Relaxed surfaces of TaSi2 (P6422)

Miller indices refer to the conventional cell with roughly a = 4.8 Å, c = 6.6 Å. A slab's termination, or an adsorbate's site, needn't be the most stable one. Unless it was free, the lattice is the bulk crystal's, which may come from another functional.

A (0001) slab with H added as an adsorbate (1 H, 36 Si and 18 Ta atoms), relaxed in r2SCAN with the first 36 atoms held:
55
Lattice="0 8.2783 0 -7.1692 4.1392 0 0 0 25.8255" pbc="T T F"
Si -2.4 2.689 6.097
Si -7.159 5.59 6.097
Si -2.379 5.59 6.097
Si -4.79 6.828 6.097
Si -0.011 6.828 6.097
Si -4.769 9.729 6.097
Ta -4.779 4.139 6.278
Ta 0 4.139 6.278
Ta -2.39 8.278 6.278
Ta -1.195 2.07 8.389
Si -3.512 3.492 8.36
Si -6.047 4.786 8.36
Si -1.268 4.786 8.36
Ta -3.585 6.209 8.389
Si -5.902 7.631 8.36
Si -1.122 7.631 8.36
Si -3.657 8.925 8.36
Ta -5.974 10.348 8.389
Ta -3.585 2.07 10.565
Si -6.023 3.488 10.566
Si -1.243 3.488 10.566
Si -3.536 4.79 10.566
Ta -5.974 6.209 10.565
Ta -1.195 6.209 10.565
Si -3.633 7.627 10.566
Si -5.926 8.929 10.566
Si -1.147 8.929 10.566
Si -2.399 2.821 12.759
Ta -4.779 4.139 12.76
Ta 0 4.139 12.76
Si -7.16 5.458 12.759
Si -2.38 5.458 12.759
Si -4.789 6.96 12.759
Si -0.009 6.96 12.759
Ta -2.39 8.278 12.76
Si -4.77 9.597 12.759
Si -3.509 3.475 14.94
Si -1.262 4.781 14.942
Si -1.145 7.615 14.938
Ta -5.978 10.358 14.901
Ta -1.196 2.068 14.963
Si -6.049 4.782 14.961
Ta -3.586 6.206 14.955
Si -5.902 7.645 14.994
Si -3.663 8.922 14.967
Ta -1.187 6.207 17.02
Ta -3.621 10.361 17.047
Ta -5.979 6.176 17.063
Si -1.114 0.659 17.224
Si -0.913 3.574 17.178
Si -3.597 4.65 17.189
Si -5.997 11.689 17.201
Si -5.95 9.126 17.266
Si -3.586 6.964 17.583
H -2.267 9.556 18.235

A (0001) slab with H added as an adsorbate (1 H, 36 Si and 18 Ta atoms), relaxed in r2SCAN with the first 36 atoms held:
55
Lattice="0 8.2783 0 -7.1692 4.1392 0 0 0 25.8255" pbc="T T F"
Si -2.4 2.689 6.097
Si -7.159 5.59 6.097
Si -2.379 5.59 6.097
Si -4.79 6.828 6.097
Si -0.011 6.828 6.097
Si -4.769 9.729 6.097
Ta -4.779 4.139 6.278
Ta 0 4.139 6.278
Ta -2.39 8.278 6.278
Ta -1.195 2.07 8.389
Si -3.512 3.492 8.36
Si -6.047 4.786 8.36
Si -1.268 4.786 8.36
Ta -3.585 6.209 8.389
Si -5.902 7.631 8.36
Si -1.122 7.631 8.36
Si -3.657 8.925 8.36
Ta -5.974 10.348 8.389
Ta -3.585 2.07 10.565
Si -6.023 3.488 10.566
Si -1.243 3.488 10.566
Si -3.536 4.79 10.566
Ta -5.974 6.209 10.565
Ta -1.195 6.209 10.565
Si -3.633 7.627 10.566
Si -5.926 8.929 10.566
Si -1.147 8.929 10.566
Si -2.399 2.821 12.759
Ta -4.779 4.139 12.76
Ta 0 4.139 12.76
Si -7.16 5.458 12.759
Si -2.38 5.458 12.759
Si -4.789 6.96 12.759
Si -0.009 6.96 12.759
Ta -2.39 8.278 12.76
Si -4.77 9.597 12.759
Ta -1.176 2.087 14.928
Si -3.499 3.481 14.929
Si -5.899 7.633 14.946
Si -3.657 8.906 14.941
Ta -5.978 10.35 14.941
Si -6.048 4.767 14.954
Si -1.279 4.797 14.965
Ta -3.6 6.186 15.029
Si -1.122 7.647 14.96
Ta -3.553 2.055 17.002
Ta -6.069 6.216 16.998
Ta -1.094 6.224 17.042
Si -1.176 0.781 17.241
Si -1.219 3.53 17.187
Si -3.271 7.751 17.159
Si -6.015 8.887 17.184
Si -5.951 11.665 17.246
Si -3.861 4.664 17.38
H -3.627 5.132 18.795

A (0001) slab with H added as an adsorbate (1 H, 36 Si and 18 Ta atoms), relaxed in r2SCAN with the first 36 atoms held:
55
Lattice="0 8.2783 0 -7.1692 4.1392 0 0 0 25.8255" pbc="T T F"
Si -2.4 2.689 6.097
Si -7.159 5.59 6.097
Si -2.379 5.59 6.097
Si -4.79 6.828 6.097
Si -0.011 6.828 6.097
Si -4.769 9.729 6.097
Ta -4.779 4.139 6.278
Ta 0 4.139 6.278
Ta -2.39 8.278 6.278
Ta -1.195 2.07 8.389
Si -3.512 3.492 8.36
Si -6.047 4.786 8.36
Si -1.268 4.786 8.36
Ta -3.585 6.209 8.389
Si -5.902 7.631 8.36
Si -1.122 7.631 8.36
Si -3.657 8.925 8.36
Ta -5.974 10.348 8.389
Ta -3.585 2.07 10.565
Si -6.023 3.488 10.566
Si -1.243 3.488 10.566
Si -3.536 4.79 10.566
Ta -5.974 6.209 10.565
Ta -1.195 6.209 10.565
Si -3.633 7.627 10.566
Si -5.926 8.929 10.566
Si -1.147 8.929 10.566
Si -2.399 2.821 12.759
Ta -4.779 4.139 12.76
Ta 0 4.139 12.76
Si -7.16 5.458 12.759
Si -2.38 5.458 12.759
Si -4.789 6.96 12.759
Si -0.009 6.96 12.759
Ta -2.39 8.278 12.76
Si -4.77 9.597 12.759
Ta -1.205 2.068 14.926
Ta -3.585 6.209 14.917
Ta -5.965 10.35 14.926
Si -3.526 3.456 15.005
Si -6.046 4.786 14.961
Si -1.276 4.782 14.956
Si -5.893 7.635 14.956
Si -1.124 7.632 14.961
Si -3.643 8.961 15.005
Ta -5.986 6.216 17.04
Ta -1.184 6.202 17.04
Si -1.137 0.69 17.211
Si -1.081 3.453 17.198
Si -3.625 4.895 17.209
Si -3.544 7.522 17.209
Si -6.088 8.964 17.198
Si -6.032 11.728 17.211
Ta -3.585 2.07 17.256
H -3.585 2.07 19.051

A (0001) slab (36 Si and 18 Ta atoms), relaxed in r2SCAN with the first 36 atoms held:
54
Lattice="0 8.2783 0 -7.1692 4.1392 0 0 0 25.8255" pbc="T T F"
Si -2.4 2.689 6.097
Si -7.159 5.59 6.097
Si -2.379 5.59 6.097
Si -4.79 6.828 6.097
Si -0.011 6.828 6.097
Si -4.769 9.729 6.097
Ta -4.779 4.139 6.278
Ta 0 4.139 6.278
Ta -2.39 8.278 6.278
Ta -1.195 2.07 8.389
Si -3.512 3.492 8.36
Si -6.047 4.786 8.36
Si -1.268 4.786 8.36
Ta -3.585 6.209 8.389
Si -5.902 7.631 8.36
Si -1.122 7.631 8.36
Si -3.657 8.925 8.36
Ta -5.974 10.348 8.389
Ta -3.585 2.07 10.565
Si -6.023 3.488 10.566
Si -1.243 3.488 10.566
Si -3.536 4.79 10.566
Ta -5.974 6.209 10.565
Ta -1.195 6.209 10.565
Si -3.633 7.627 10.566
Si -5.926 8.929 10.566
Si -1.147 8.929 10.566
Si -2.399 2.821 12.759
Ta -4.779 4.139 12.76
Ta 0 4.139 12.76
Si -7.16 5.458 12.759
Si -2.38 5.458 12.759
Si -4.789 6.96 12.759
Si -0.009 6.96 12.759
Ta -2.39 8.278 12.76
Si -4.77 9.597 12.759
Ta -1.197 2.068 14.938
Si -3.508 3.48 14.948
Si -6.054 4.795 14.948
Si -1.263 4.777 14.941
Ta -3.59 6.201 14.939
Si -1.129 7.639 14.944
Ta -5.971 10.352 14.938
Si -5.902 7.632 14.985
Si -3.659 8.921 14.985
Ta -1.193 6.206 17.013
Ta -3.609 2.106 17.059
Ta -5.944 6.166 17.063
Si -6.083 3.537 17.192
Si -0.894 3.55 17.169
Si -3.479 4.737 17.192
Si -1.466 8.878 17.183
Si -3.569 7.214 17.416
Si -5.982 9.343 17.417
